Relaxed structures: P63mc GaN(10-10) on R-3m MgCN2(01-12)

1 cell of GaN(10-10) on 1 of MgCN2(01-12), with [1-210] along [2-1-10]; the film is strained by +1.9% and −2.3% in the plane and +0.0% along its normal. The learned potential PET-MAD placed the film on the substrate, for up to three pairs of terminations. DFT then relaxed up to 6 Å on each side of the interface, with the rest of the substrate held and the rest of the film rigid, and the same atoms of each slab alone.

The interface (7 C, 14 Ga, 7 Mg and 28 N atoms), relaxed in r2SCAN+rVV10:
56
Lattice="3.2429 0 0 0 5.0642 0 0 0 50.4" pbc="T T F"
N 1.62 2.479 7.352
C 1.621 1.314 7.678
Mg 3.241 3.781 7.792
N 1.621 0.133 8.046
N 3.242 3.556 9.924
C 3.242 2.411 10.338
Mg 1.62 4.945 10.287
N 3.242 1.263 10.75
N 1.621 4.582 12.469
Mg 0 0.911 12.922
C 1.621 3.443 12.922
N 1.621 2.304 13.376
N 0 0.556 15.079
Mg 1.621 1.949 15.532
C 0 4.481 15.532
N 0 3.343 15.985
N 1.621 1.594 17.688
C 1.621 0.456 18.141
Mg 0 2.988 18.141
N 1.621 4.381 18.594
N 3.237 2.614 20.307
Mg 1.619 4.036 20.732
C 0.006 1.484 20.781
N 0.018 0.357 21.26
N 1.537 3.621 22.856
C 1.922 2.57 23.339
Mg 3.202 4.841 23.513
N 2.352 1.586 23.92
N 2.973 4.21 25.58
Ga 2.885 2.322 25.779
Ga 1.338 4.779 26.498
N 1.262 1.657 26.589
Ga 1.284 2.265 28.433
N 1.31 4.198 28.389
N 2.908 1.66 29.311
Ga 2.927 4.787 29.295
Ga 2.919 2.26 31.148
N 2.918 4.198 31.156
N 1.298 1.667 32.054
Ga 1.297 4.793 32.061
Ga 1.298 2.26 33.904
N 1.297 4.198 33.912
N 2.919 1.667 34.81
Ga 2.918 4.793 34.817
Ga 2.919 2.26 36.66
N 2.918 4.198 36.668
N 1.298 1.667 37.566
Ga 1.297 4.793 37.573
Ga 1.299 2.247 39.426
N 1.298 4.189 39.423
N 2.92 1.67 40.319
Ga 2.92 4.808 40.275
Ga 2.922 2.242 42.247
N 2.921 4.172 42.177
Ga 1.299 4.943 42.795
N 1.3 1.671 43.05

The strained slab of P63mc GaN(10-10) alone (14 Ga and 14 N atoms), relaxed in r2SCAN+rVV10:
28
Lattice="3.2429 0 0 0 5.0642 0 0 0 30.72" pbc="T T F"
N 2.914 4.191 6.679
Ga 2.913 2.397 6.913
N 1.292 1.629 7.543
Ga 1.292 4.763 7.467
Ga 1.292 2.267 9.441
N 1.292 4.191 9.405
N 2.913 1.648 10.297
Ga 2.913 4.77 10.292
Ga 2.913 2.251 12.147
N 2.913 4.189 12.154
N 1.292 1.659 13.052
Ga 1.291 4.784 13.06
Ga 1.292 2.251 14.903
N 1.291 4.189 14.911
N 2.914 1.659 15.809
Ga 2.913 4.784 15.816
Ga 2.913 2.251 17.659
N 2.913 4.189 17.667
N 1.292 1.659 18.565
Ga 1.291 4.784 18.572
Ga 1.293 2.238 20.425
N 1.292 4.18 20.421
N 2.914 1.661 21.318
Ga 2.914 4.799 21.273
Ga 2.917 2.233 23.246
N 2.915 4.163 23.176
Ga 1.293 4.934 23.794
N 1.295 1.662 24.049
